Relaxed structures from a DFT study of the Al vacancy at the threading screw (c-type) dislocation in AlN (P63mc)

They can include metastable forms and reference structures, such as a clean host or a free molecule. Learned potentials proposed many of the starting structures, and made any amorphous part.

The defect in the dipole's cell (Al335N336, charge +3), relaxed in r2SCAN:
671
Lattice="17.0646 -18.8737 2.4891 20.2065 18.8737 -2.4891 0 0 9.9566" pbc="T T T"
N 26.631 11.677 -1.394
N 17.345 11.709 -1.305
N 15.773 14.424 -1.264
N 20.438 11.705 -1.18
N 23.539 11.696 -1.212
Al 14.231 9.899 -1.02
N 18.867 14.426 -1.042
N 21.98 14.412 -1.005
Al 26.662 9.868 -0.86
Al 15.8 7.22 -0.835
Al 25.121 7.177 -0.757
Al 17.339 9.904 -0.759
Al 15.771 12.593 -0.802
Al 18.9 7.196 -0.659
Al 23.555 9.883 -0.681
N 20.403 17.118 -0.733
Al 17.35 4.502 -0.586
Al 23.585 4.484 -0.557
Al 22.012 7.187 -0.634
Al 20.445 9.892 -0.645
Al 18.879 12.597 -0.587
Al 25.101 12.571 -0.644
Al 20.464 4.495 -0.498
Al 21.99 12.585 -0.543
Al 17.302 15.294 -0.431
Al 20.421 15.282 -0.336
N 34.306 1.781 -0.171
N 4.901 4.508 -0.074
Al 26.71 -0.814 0.137
Al 1.762 0.884 0.147
N 7.983 4.597 0.139
Al 4.856 0.889 0.155
Al 35.911 0.873 0.213
N 31.072 1.724 0.206
N 9.303 2.07 0.163
N 32.808 4.481 0.266
Al 7.9 0.945 0.352
Al 32.738 0.859 0.39
N 9.595 7.21 0.402
Al 10.992 1.409 0.535
Al 6.435 3.607 0.524
N 11.158 9.899 0.534
N 11.024 -4.511 0.615
N 11.13 4.505 0.603
N 29.819 -4.493 0.659
N 29.716 4.485 0.688
Al 12.636 -3.568 0.798
Al 7.983 6.346 0.821
N 12.706 7.204 0.753
Al 26.637 -6.288 0.862
Al 28.198 -3.63 0.861
N 12.784 1.925 0.932
Al 9.448 3.742 0.937
N 28.192 7.187 0.88
N 14.259 9.908 0.881
Al 31.29 3.518 0.972
N 26.636 9.884 1.04
N 7.955 -4.514 1.114
N 14.268 4.535 1.07
N 26.655 4.453 1.094
N 15.814 7.209 1.067
N 25.099 7.177 1.142
N 17.354 9.918 1.143
N 15.794 12.641 1.098
Al 11.128 -6.309 1.196
N 28.281 1.65 1.185
Al 11.115 6.314 1.167
N 18.904 7.189 1.243
N 23.545 9.896 1.22
Al 9.569 -9.002 1.335
Al 29.737 -6.281 1.267
N 9.438 -1.866 1.343
N 17.349 4.471 1.316
N 23.571 4.46 1.347
Al 29.775 6.271 1.291
N 22.005 7.182 1.269
Al 12.675 9.003 1.312
N 20.449 9.902 1.257
N 18.893 12.621 1.312
N 25.089 12.6 1.258
N 4.88 -4.473 1.391
N 20.459 4.471 1.404
N 21.991 12.608 1.357
N 31.237 -1.757 1.512
N 15.755 1.746 1.534
N 25.156 1.733 1.502
Al 12.684 3.649 1.486
Al 28.239 3.551 1.534
Al 28.22 8.975 1.476
Al 14.225 11.695 1.484
N 17.321 15.332 1.459
Al 7.998 -6.335 1.592
Al 9.536 -3.72 1.623
N 6.417 -1.775 1.621
N 18.901 1.767 1.627
N 22.031 1.759 1.628
Al 14.235 6.336 1.554
Al 26.675 6.271 1.623
Al 15.786 9.009 1.62
N 20.43 15.31 1.563
N 3.323 -1.766 1.728
N 34.324 -1.723 1.723
Al 25.108 8.975 1.721
Al 26.651 11.655 1.689
Al 31.26 -3.637 1.759
Al 10.912 -0.93 1.83
Al 29.753 0.698 1.822
Al 17.34 6.298 1.795
Al 23.566 6.282 1.84
Al 18.889 8.997 1.801
Al 22 8.987 1.835
Al 17.322 11.708 1.772
Al 15.731 14.418 1.816
N 17.339 -0.928 1.932
N 20.474 -0.926 1.93
N 23.625 -0.942 1.947
Al 15.778 3.607 1.879
Al 25.141 3.579 1.912
Al 20.453 6.293 1.893
Al 20.434 11.692 1.895
Al 23.546 11.681 1.864
Al 6.439 -3.623 1.977
N 14.143 -0.989 2.028
N 26.798 -1.006 2.012
N 1.772 0.924 2.048
Al 18.901 3.602 2.039
Al 22.019 3.594 2.048
Al 18.86 14.395 2.03
Al 3.33 -3.602 2.126
N 4.883 0.925 2.058
Al 14.13 0.943 2.108
N 35.914 0.93 2.11
Al 21.982 14.381 2.071
N 18.892 -3.609 2.223
N 22.019 -3.611 2.229
N 10.862 0.785 2.216
N 7.935 0.902 2.216
Al 26.681 0.862 2.155
Al 7.919 -0.93 2.317
Al 17.339 0.914 2.281
Al 20.467 0.91 2.318
Al 23.591 0.904 2.292
N 32.734 0.974 2.297
Al 20.408 17.071 2.342
N 18.849 -14.381 2.369
N 20.443 -6.293 2.415
N 15.766 -3.619 2.362
N 25.142 -3.616 2.361
N 30.162 -1.108 2.395
Al 1.761 -0.909 2.435
Al 4.868 -0.913 2.401
N 6.473 3.606 2.429
N 15.719 -14.389 2.472
N 17.306 -11.694 2.535
N 20.422 -11.679 2.5
N 18.875 -8.99 2.518
N 21.989 -8.976 2.545
N 17.326 -6.301 2.475
N 23.562 -6.292 2.505
Al 32.766 -0.904 2.466
Al 35.906 -0.909 2.459
N 23.528 -11.649 2.617
N 15.766 -9.01 2.636
Al 18.918 -1.778 2.618
Al 22.041 -1.779 2.622
N 14.188 -11.689 2.718
N 25.109 -8.98 2.723
N 14.223 -6.358 2.681
N 12.677 -3.748 2.671
N 28.255 -3.632 2.732
Al 15.82 -1.768 2.679
Al 25.188 -1.78 2.708
Al 3.328 1.782 2.726
N 8.042 6.288 2.725
N 26.674 -6.292 2.757
Al 6.42 1.78 2.826
N 9.577 3.576 2.821
Al 17.296 -15.299 2.924
Al 20.401 -15.292 2.897
N 12.642 -8.996 2.897
Al 17.356 -4.482 2.939
Al 20.457 -4.473 2.876
Al 28.415 -1.798 2.949
Al 34.371 1.774 2.882
N 31.28 3.647 2.87
N 9.61 8.978 2.878
N 11.075 -11.684 3.018
Al 23.567 -4.471 2.952
Al 4.901 4.484 3
Al 14.19 -15.313 3.108
Al 18.869 -12.597 3.057
Al 21.966 -12.579 3.1
Al 20.431 -9.883 3.108
Al 18.895 -7.183 3.056
Al 21.993 -7.171 3.076
N 11.092 -6.301 3.096
Al 12.932 -2.021 3.136
Al 9.584 1.705 3.065
N 11.161 6.261 3.068
Al 15.764 -12.604 3.165
Al 17.336 -9.903 3.151
Al 23.525 -9.863 3.218
N 9.534 -8.985 3.234
Al 15.807 -7.219 3.188
Al 25.093 -7.175 3.248
N 29.784 -6.267 3.169
Al 14.283 -4.574 3.163
Al 26.661 -4.474 3.204
N 29.738 6.294 3.193
N 12.712 8.975 3.213
Al 14.23 -9.901 3.338
Al 7.991 4.482 3.253
Al 32.877 4.52 3.314
Al 12.661 -12.601 3.414
N 12.714 3.521 3.407
N 28.125 3.655 3.414
N 28.196 8.997 3.376
N 14.264 11.683 3.381
Al 26.636 -9.868 3.467
Al 12.693 -7.215 3.483
N 7.963 -6.313 3.491
N 9.473 -3.723 3.492
Al 31.365 1.914 3.463
N 14.258 6.28 3.451
N 26.629 6.301 3.526
Al 9.57 7.188 3.475
N 15.809 8.986 3.519
Al 11.121 -9.902 3.639
Al 28.192 -7.18 3.57
N 31.281 -3.495 3.629
N 11.132 -1.451 3.552
N 25.094 8.998 3.623
Al 11.127 9.892 3.613
N 26.656 11.709 3.592
Al 11.162 -4.531 3.694
N 29.659 1.12 3.689
Al 11.101 4.482 3.673
N 17.354 6.274 3.695
N 23.548 6.275 3.742
N 18.899 8.99 3.702
N 21.998 8.99 3.738
N 17.344 11.708 3.672
N 15.781 14.43 3.706
Al 29.725 -4.508 3.79
N 15.806 3.564 3.777
N 25.097 3.556 3.819
Al 29.759 4.504 3.761
N 20.451 6.279 3.794
Al 12.67 7.195 3.839
N 20.443 11.705 3.798
N 23.549 11.709 3.767
Al 9.571 -7.21 3.86
N 6.433 -3.585 3.88
N 18.904 3.575 3.938
N 22.002 3.571 3.948
N 18.878 14.418 3.933
N 3.332 -3.57 4.026
N 14.213 0.841 4.046
N 26.59 0.822 4.011
Al 28.219 7.199 3.951
Al 14.229 9.892 3.959
N 21.993 14.415 3.974
Al 28.049 1.944 4.135
Al 14.238 4.518 4.125
Al 15.788 7.203 4.143
Al 26.669 9.89 4.117
Al 7.98 -4.578 4.218
Al 9.496 -2.007 4.206
N 8.019 -0.949 4.206
N 17.354 0.878 4.18
N 20.459 0.88 4.218
N 23.554 0.871 4.19
Al 26.648 4.542 4.199
Al 25.109 7.205 4.221
Al 17.335 9.901 4.218
Al 15.768 12.6 4.17
N 20.421 17.114 4.245
N 1.772 -0.883 4.336
N 4.904 -0.888 4.303
N 32.709 -0.863 4.346
Al 12.733 1.889 4.315
Al 18.894 7.197 4.317
Al 22.006 7.194 4.345
Al 20.444 9.893 4.333
Al 23.555 9.895 4.297
Al 25.114 12.589 4.334
Al 30.948 -1.687 4.417
N 35.899 -0.881 4.358
Al 17.341 4.502 4.392
Al 23.565 4.494 4.42
Al 18.881 12.592 4.389
Al 21.995 12.589 4.435
Al 4.89 -4.506 4.468
N 18.943 -1.809 4.521
N 22.053 -1.809 4.523
Al 20.455 4.5 4.479
Al 17.313 15.274 4.543
N 15.903 -1.818 4.577
N 25.212 -1.808 4.606
N 3.372 1.8 4.628
Al 15.787 1.815 4.562
Al 25.117 1.792 4.613
Al 20.429 15.279 4.641
Al 6.454 -1.832 4.715
N 6.543 1.785 4.729
Al 18.905 1.813 4.697
Al 22.015 1.806 4.706
N 17.298 -15.265 4.824
N 20.419 -15.266 4.798
N 17.355 -4.508 4.838
N 20.469 -4.496 4.779
Al 3.333 -1.808 4.804
Al 34.301 -1.795 4.786
N 34.395 1.809 4.78
N 23.598 -4.493 4.856
N 13.169 -2.136 4.949
N 28.497 -1.802 4.851
N 4.94 4.486 4.905
N 14.18 -15.264 5.004
N 18.875 -12.581 4.958
N 21.991 -12.577 5.001
N 20.443 -9.885 5.011
N 18.896 -7.194 4.958
N 22.014 -7.186 4.978
Al 17.422 -0.87 5.029
Al 20.494 -0.881 5.008
Al 23.614 -0.883 5.011
Al 26.828 -0.91 5.034
N 15.755 -12.58 5.066
N 17.331 -9.899 5.053
N 23.558 -9.884 5.119
N 15.796 -7.231 5.089
N 25.132 -7.193 5.149
N 14.29 -4.627 5.063
N 26.729 -4.495 5.101
Al 1.798 0.883 5.124
Al 4.927 0.877 5.132
N 9.86 1.685 5.095
N 8.072 4.475 5.144
Al 17.283 -17.092 5.24
N 14.208 -9.883 5.239
Al 11.662 -1.279 5.207
Al 14.449 -0.896 5.168
Al 8.12 0.878 5.239
Al 35.963 0.881 5.183
N 32.876 4.577 5.214
N 12.644 -12.555 5.308
Al 18.919 -3.578 5.302
Al 22.023 -3.575 5.306
N 31.482 2.007 5.3
Al 18.861 -14.395 5.446
N 12.655 -7.201 5.386
Al 15.827 -3.596 5.42
Al 25.136 -3.571 5.439
Al 32.913 0.876 5.418
N 9.61 7.186 5.373
N 11.09 -9.884 5.54
N 28.244 -7.198 5.469
Al 20.451 -6.276 5.493
Al 6.473 3.574 5.518
N 11.159 9.883 5.513
Al 15.759 -14.396 5.551
Al 17.328 -11.698 5.613
Al 20.426 -11.687 5.577
Al 18.889 -8.986 5.595
Al 21.988 -8.977 5.624
Al 17.354 -6.289 5.551
Al 23.555 -6.274 5.583
N 11.15 -4.464 5.593
N 11.191 4.495 5.565
Al 23.525 -11.681 5.699
Al 15.798 -9.008 5.718
N 29.823 -4.507 5.675
Al 29.821 1.318 5.718
N 29.739 4.503 5.668
N 12.71 7.192 5.737
Al 14.228 -11.682 5.792
Al 25.091 -8.981 5.8
N 9.55 -7.172 5.76
Al 14.281 -6.356 5.782
Al 26.655 -6.28 5.825
Al 28.238 -3.538 5.776
Al 9.599 3.554 5.833
Al 8.021 6.286 5.791
Al 12.859 -3.742 5.861
N 28.191 7.208 5.852
N 14.26 9.896 5.859
Al 12.68 -8.998 5.975
N 28.068 1.9 5.979
Al 31.408 3.715 6.007
N 14.272 4.49 6.013
N 15.814 7.196 6.04
N 26.644 9.907 6.017
Al 11.121 -11.682 6.1
N 8.041 -4.441 6.12
N 26.636 4.523 6.104
N 25.092 7.202 6.123
N 17.357 9.905 6.119
N 15.808 12.609 6.072
Al 11.15 -6.293 6.155
N 9.727 -1.695 6.231
N 12.691 1.764 6.173
Al 11.119 6.296 6.151
N 18.904 7.187 6.22
N 22.003 7.187 6.247
N 20.45 9.901 6.235
N 23.545 9.906 6.198
N 25.096 12.615 6.234
Al 9.575 -8.984 6.308
Al 29.74 -6.284 6.26
N 17.35 4.472 6.295
N 23.559 4.471 6.322
Al 29.776 6.3 6.261
Al 12.678 8.993 6.292
N 18.897 12.614 6.29
N 21.994 12.611 6.335
N 4.914 -4.45 6.372
N 31.184 -1.658 6.436
N 20.456 4.473 6.382
N 17.334 15.313 6.442
N 25.134 1.747 6.514
N 15.789 1.756 6.465
Al 12.683 3.666 6.491
Al 14.239 6.312 6.52
Al 28.224 8.992 6.453
Al 14.229 11.682 6.458
N 20.433 15.309 6.541
Al 8.033 -6.295 6.57
Al 9.649 -3.613 6.569
Al 31.271 -3.554 6.646
N 6.516 -1.73 6.621
N 18.898 1.766 6.602
N 22.017 1.767 6.61
Al 28.214 3.636 6.551
Al 26.667 6.316 6.619
Al 15.787 8.999 6.596
N 3.354 -1.76 6.707
N 34.355 -1.755 6.69
Al 11.102 0.959 6.669
Al 25.109 8.994 6.702
Al 17.331 11.691 6.749
Al 26.662 11.679 6.665
Al 17.342 6.298 6.775
Al 23.564 6.291 6.818
Al 18.892 8.993 6.779
Al 22.002 8.991 6.814
Al 23.55 11.689 6.843
Al 15.759 14.368 6.781
N 11.029 -0.986 6.856
N 17.316 -0.927 6.938
N 20.456 -0.925 6.913
N 23.575 -0.928 6.914
Al 15.786 3.606 6.861
Al 25.13 3.599 6.89
Al 20.453 6.294 6.872
Al 20.438 11.69 6.874
Al 6.479 -3.588 6.959
N 26.729 -0.976 6.955
N 14.158 -0.932 7.049
N 1.798 0.924 7.024
N 4.932 0.932 7.029
Al 18.902 3.601 7.017
Al 22.015 3.6 7.029
Al 18.869 14.386 7.011
Al 21.985 14.383 7.049
N 17.301 -17.069 7.14
Al 3.346 -3.596 7.105
Al 14.28 0.904 7.145
Al 26.742 0.944 7.098
N 35.951 0.926 7.085
N 18.887 -3.607 7.204
N 22.011 -3.61 7.209
N 8.122 1 7.156
N 18.87 -14.381 7.348
N 15.753 -3.601 7.326
N 25.131 -3.611 7.345
Al 8.037 -0.859 7.307
Al 17.348 0.917 7.276
Al 20.462 0.912 7.3
Al 23.58 0.915 7.27
N 32.881 0.893 7.303
Al 20.403 17.072 7.319
N 20.442 -6.295 7.394
Al 1.778 -0.909 7.411
Al 4.903 -0.904 7.376
Al 32.829 -0.95 7.425
Al 35.924 -0.912 7.428
N 6.484 3.623 7.413
N 15.749 -14.373 7.452
N 17.316 -11.684 7.515
N 20.436 -11.687 7.479
N 18.879 -8.988 7.497
N 21.996 -8.989 7.525
N 17.323 -6.29 7.453
N 23.56 -6.298 7.485
Al 29.986 -0.772 7.458
N 23.554 -11.691 7.597
N 15.766 -8.982 7.619
Al 18.894 -1.777 7.605
Al 22.012 -1.778 7.603
N 29.827 0.973 7.616
N 14.21 -11.653 7.693
N 25.108 -9.003 7.699
N 14.206 -6.287 7.684
N 26.659 -6.342 7.724
N 28.197 -3.725 7.671
N 12.646 -3.583 7.743
Al 15.75 -1.769 7.704
Al 25.09 -1.76 7.652
Al 3.347 1.785 7.7
N 9.598 3.686 7.722
N 8.035 6.334 7.684
Al 6.458 1.792 7.778
Al 17.317 -15.296 7.903
Al 20.425 -15.296 7.874
N 12.643 -8.97 7.877
Al 17.337 -4.471 7.912
Al 20.448 -4.475 7.855
Al 23.551 -4.475 7.93
Al 34.414 1.768 7.882
N 31.323 3.622 7.887
Al 18.877 -12.595 8.036
N 11.088 -11.662 8.003
Al 18.89 -7.18 8.034
Al 27.842 -2.019 8.036
Al 12.509 -1.744 7.996
Al 4.9 4.49 7.983
Al 14.217 -15.289 8.071
Al 15.775 -12.59 8.142
Al 21.979 -12.595 8.079
Al 17.335 -9.891 8.131
Al 20.433 -9.887 8.087
Al 21.99 -7.179 8.053
N 11.082 -6.251 8.058
N 11.158 6.303 8.053
Al 23.531 -9.89 8.194
N 9.538 -8.96 8.209
Al 15.794 -7.185 8.173
Al 25.079 -7.203 8.225
N 29.778 -6.291 8.157
Al 26.614 -4.556 8.172
Al 14.251 -4.478 8.185
Al 31.351 1.786 8.216
Al 7.991 4.548 8.194
N 29.742 6.272 8.161
N 12.713 8.99 8.191
Al 14.235 -9.875 8.32
Al 9.446 1.969 8.319
Al 32.901 4.496 8.331
Al 12.695 -12.548 8.397
Al 26.636 -9.887 8.443
N 12.773 3.703 8.35
N 14.281 6.315 8.42
N 28.193 8.976 8.355
N 14.264 11.69 8.356
Al 12.68 -7.184 8.458
N 7.991 -6.258 8.466
N 31.353 -3.57 8.541
N 9.538 -3.494 8.461
N 11.187 1.201 8.537
N 28.23 3.504 8.453
N 26.655 6.26 8.517
Al 9.563 7.211 8.456
N 15.815 8.998 8.496
Al 11.123 -9.881 8.619
Al 28.187 -7.198 8.552
N 25.092 8.975 8.602
Al 11.124 9.897 8.591
Al 11.14 -4.497 8.692
Al 29.748 -4.513 8.719
Al 11.117 4.532 8.658
N 17.36 6.277 8.677
N 23.554 6.265 8.719
N 18.901 8.99 8.682
N 21.997 8.985 8.716
Al 9.576 -7.191 8.846
N 15.811 3.57 8.766
N 25.118 3.552 8.784
Al 29.802 4.486 8.753
N 20.456 6.275 8.773
Al 12.681 7.212 8.809
N 6.442 -3.55 8.853
N 18.912 3.572 8.916
N 22.015 3.568 8.929
Al 28.23 7.179 8.939
N 3.334 -3.566 9.003
N 29.416 -1.424 9.043
N 14.311 0.864 8.998
N 26.77 0.854 9.005
Al 12.852 1.983 9.054
Al 14.267 4.572 9.126
Al 8.001 -4.52 9.184
N 8.018 -0.836 9.185
N 17.358 0.884 9.174
N 20.471 0.88 9.199
N 23.601 0.872 9.167
Al 28.45 1.719 9.173
Al 26.706 4.466 9.162
N 1.762 -0.881 9.312
N 4.884 -0.872 9.271
N 32.708 -0.943 9.313
N 35.893 -0.883 9.329
Al 4.896 -4.496 9.447
Al 9.433 -1.938 9.484
N 18.88 -1.802 9.504
N 22.033 -1.802 9.505
Al 31.172 -1.954 9.599
N 15.693 -1.797 9.6
N 25.194 -1.79 9.56
N 3.32 1.809 9.6
Al 15.796 1.813 9.589
Al 25.198 1.796 9.552
Al 6.435 -1.806 9.683
N 6.412 1.823 9.672
Al 18.914 1.808 9.682
Al 22.04 1.801 9.681
N 17.309 -15.267 9.804
N 20.428 -15.263 9.774
N 17.302 -4.484 9.818
N 20.447 -4.487 9.757
N 23.585 -4.487 9.831
N 28.231 -1.894 9.849
Al 3.323 -1.806 9.782
Al 34.324 -1.812 9.775
N 18.873 -12.577 9.936
N 18.878 -7.182 9.936
N 12.333 -1.722 9.947
N 14.193 -15.274 9.975
N 15.755 -12.579 10.043
N 21.989 -12.571 9.98
N 17.319 -9.884 10.032
N 20.436 -9.878 9.988
N 22.003 -7.179 9.954
Al 17.317 -0.877 9.993
Al 20.46 -0.882 9.986
Al 23.594 -0.877 10.002
N 23.549 -9.872 10.093
N 15.757 -7.186 10.07
N 25.119 -7.193 10.126
N 14.162 -4.484 10.068
N 26.701 -4.517 10.075
Al 14.104 -0.884 10.07
Al 17.301 -17.095 10.219
N 14.201 -9.88 10.219
N 12.651 -12.574 10.299
N 26.669 -9.881 10.343
Al 18.889 -3.572 10.279
Al 22.008 -3.572 10.286
Al 18.865 -14.393 10.424
N 12.629 -7.191 10.356
Al 15.767 -3.571 10.422
Al 25.12 -3.567 10.423
Al 15.763 -14.397 10.525
N 11.088 -9.89 10.518
N 28.233 -7.193 10.451
Al 17.334 -6.274 10.531
Al 20.44 -6.27 10.471
Al 17.324 -11.691 10.59
Al 20.423 -11.682 10.555
Al 18.881 -8.979 10.573
Al 21.98 -8.969 10.601
Al 23.546 -6.269 10.562
Al 23.517 -11.662 10.672
Al 15.783 -8.987 10.695
N 9.531 -7.196 10.744
Al 14.227 -6.294 10.748
Al 14.23 -11.684 10.777
Al 25.083 -8.976 10.779
Al 12.675 -8.993 10.954
Al 11.122 -11.691 11.076
N 17.258 -17.074 12.122
